Relaxed structures: Sc4Ni6SiGe

A uniaxial stress strained Sc4Ni6SiGe along [11-20]. Positive strain is tensile. The atoms and the rest of the lattice relaxed, so that the only stress is the imposed one.

Sc4Ni6SiGe (P-3m1), -1.6% uniaxial strain along [11-20], relaxed in r2SCAN (VASP):
{"group": "C2/m", "cell": {"a": 8.66, "b": 4.903, "c": 7.775, "beta": 90.0}, "sites": [["Ge", "2a", 0, 0, 0], ["Ni", "4i", 0.1684, 0, 0.2554], ["Ni", "8j", 0.0847, 0.2528, 0.7444], ["Sc", "4i", 0.1664, 0.5, 0.0613], ["Sc", "4i", 0.1664, 0.5, 0.4412], ["Si", "2c", 0, 0, 0.5]]}

Sc4Ni6SiGe (P-3m1), -1.6% uniaxial strain along [11-20], relaxed in PBEsol (VASP):
{"group": "C2/m", "cell": {"a": 8.603, "b": 4.87, "c": 7.741, "beta": 90.0}, "sites": [["Ge", "2a", 0, 0, 0], ["Ni", "4i", 0.1689, 0, 0.2552], ["Ni", "8j", 0.0849, 0.2534, 0.7446], ["Sc", "4i", 0.1664, 0.5, 0.4409], ["Sc", "4i", 0.1664, 0.5, 0.0611], ["Si", "2c", 0, 0, 0.5]]}

Sc4Ni6SiGe (P-3m1), -0.8% uniaxial strain along [11-20], relaxed in r2SCAN (VASP):
{"group": "C2/m", "cell": {"a": 8.645, "b": 4.943, "c": 7.76, "beta": 90.0}, "sites": [["Ge", "2a", 0, 0, 0], ["Ni", "4i", 0.1686, 0, 0.2555], ["Ni", "8j", 0.0845, 0.2529, 0.7445], ["Sc", "4i", 0.1665, 0.5, 0.0607], ["Sc", "4i", 0.1665, 0.5, 0.4415], ["Si", "2c", 0, 0, 0.5]]}

Sc4Ni6SiGe (P-3m1), -0.8% uniaxial strain along [11-20], relaxed in PBEsol (VASP):
{"group": "C2/m", "cell": {"a": 8.588, "b": 4.91, "c": 7.726, "beta": 90.0}, "sites": [["Ge", "2a", 0, 0, 0], ["Ni", "4i", 0.169, 0, 0.2553], ["Ni", "8j", 0.0847, 0.2535, 0.7447], ["Sc", "4i", 0.1665, 0.5, 0.0605], ["Sc", "4i", 0.1665, 0.5, 0.4412], ["Si", "2c", 0, 0, 0.5]]}

Sc4Ni6SiGe (P-3m1), +0.8% uniaxial strain along [11-20], relaxed in r2SCAN (VASP):
{"group": "C2/m", "cell": {"a": 8.616, "b": 5.023, "c": 7.73, "beta": 90.0}, "sites": [["Ge", "2a", 0, 0, 0], ["Ni", "4i", 0.1688, 0, 0.2555], ["Ni", "8j", 0.0842, 0.2531, 0.7446], ["Sc", "4i", 0.1668, 0.5, 0.442], ["Sc", "4i", 0.1668, 0.5, 0.0594], ["Si", "2c", 0, 0, 0.5]]}

Sc4Ni6SiGe (P-3m1), +0.8% uniaxial strain along [11-20], relaxed in PBEsol (VASP):
{"group": "C2/m", "cell": {"a": 8.559, "b": 4.989, "c": 7.695, "beta": 90.0}, "sites": [["Ge", "2a", 0, 0, 0], ["Ni", "4i", 0.1693, 0, 0.2553], ["Ni", "8j", 0.0844, 0.2539, 0.7448], ["Sc", "4i", 0.1668, 0.5, 0.4417], ["Sc", "4i", 0.1668, 0.5, 0.0594], ["Si", "2c", 0, 0, 0.5]]}

Sc4Ni6SiGe (P-3m1), +1.6% uniaxial strain along [11-20], relaxed in r2SCAN (VASP):
{"group": "C2/m", "cell": {"a": 8.603, "b": 5.062, "c": 7.716, "beta": 90.0}, "sites": [["Ge", "2a", 0, 0, 0], ["Ni", "4i", 0.169, 0, 0.2556], ["Ni", "8j", 0.084, 0.2532, 0.7446], ["Sc", "4i", 0.167, 0.5, 0.4422], ["Sc", "4i", 0.167, 0.5, 0.0588], ["Si", "2c", 0, 0, 0.5]]}

Sc4Ni6SiGe (P-3m1), +1.6% uniaxial strain along [11-20], relaxed in PBEsol (VASP):
{"group": "C2/m", "cell": {"a": 8.545, "b": 5.029, "c": 7.68, "beta": 90.0}, "sites": [["Ge", "2a", 0, 0, 0], ["Ni", "4i", 0.1694, 0, 0.2554], ["Ni", "8j", 0.0842, 0.254, 0.7448], ["Sc", "4i", 0.1669, 0.5, 0.4419], ["Sc", "4i", 0.167, 0.5, 0.0588], ["Si", "2c", 0, 0, 0.5]]}

Sc4Ni6SiGe (P-3m1), +1.6% uniaxial strain along [11-20], other dimensions held, relaxed in r2SCAN (VASP):
{"group": "C2/m", "cell": {"a": 8.63, "b": 5.062, "c": 7.745, "beta": 90.0}, "sites": [["Ge", "2a", 0, 0, 0], ["Ni", "4i", 0.1688, 0, 0.7443], ["Ni", "8j", 0.084, 0.2531, 0.2555], ["Sc", "4i", 0.1669, 0.5, 0.5576], ["Sc", "4i", 0.167, 0.5, 0.9412], ["Si", "2c", 0, 0, 0.5]]}

Sc4Ni6SiGe (P-3m1), +1.6% uniaxial strain along [11-20], other dimensions held, relaxed in PBEsol (VASP):
{"group": "C2/m", "cell": {"a": 8.573, "b": 5.029, "c": 7.71, "beta": 90.0}, "sites": [["Ge", "2a", 0, 0, 0], ["Ni", "4i", 0.1693, 0, 0.7446], ["Ni", "8j", 0.0842, 0.2539, 0.2553], ["Sc", "4i", 0.1669, 0.5, 0.5579], ["Sc", "4i", 0.1669, 0.5, 0.9412], ["Si", "2c", 0, 0, 0.5]]}
